Relaxed structures from a DFT study of the gas-phase oxidative addition Ru(CO)4 + SiH2Cl2 → RuH(SiHCl2)(CO)4

They can include metastable forms and fragments. Learned potentials proposed many of the starting structures.

A free molecule (4 C, 2 Cl, 2 H, 4 O, 1 Ru and 1 Si atoms, singlet), relaxed in ωB97X-D3(BJ):
14
pbc="F F F"
Ru 0.381 -0.106 -0.446
C 0.743 1.806 -0.457
O 0.917 2.925 -0.509
C 1.788 -0.51 -1.783
O 2.566 -0.73 -2.578
C 1.354 -0.498 1.232
O 1.867 -0.709 2.222
C -0.456 -1.856 -0.614
O -0.975 -2.854 -0.756
Cl -1.123 1.996 2.228
Si -1.531 0.466 0.886
H -2.751 0.912 0.182
Cl -2.166 -1.115 2.07
H -0.616 0.272 -1.678

The reactants' complex (4 C, 2 Cl, 2 H, 4 O, 1 Ru and 1 Si atoms, singlet), relaxed in ωB97X-D3(BJ):
14
pbc="F F F"
Ru 0.619 -0.707 -0.095
C 0.861 -0.655 1.84
O 0.99 -0.623 2.97
C 0.396 -0.743 -2.028
O 0.246 -0.757 -3.157
C 1.496 0.975 -0.235
O 2.141 1.92 -0.332
C 1.444 -2.435 -0.152
O 2.078 -3.389 -0.206
Cl -1.217 2.137 1.84
Si -2.097 1.381 0.175
H -3.533 1.711 0.232
H -1.439 1.868 -1.045
Cl -1.984 -0.682 0.194
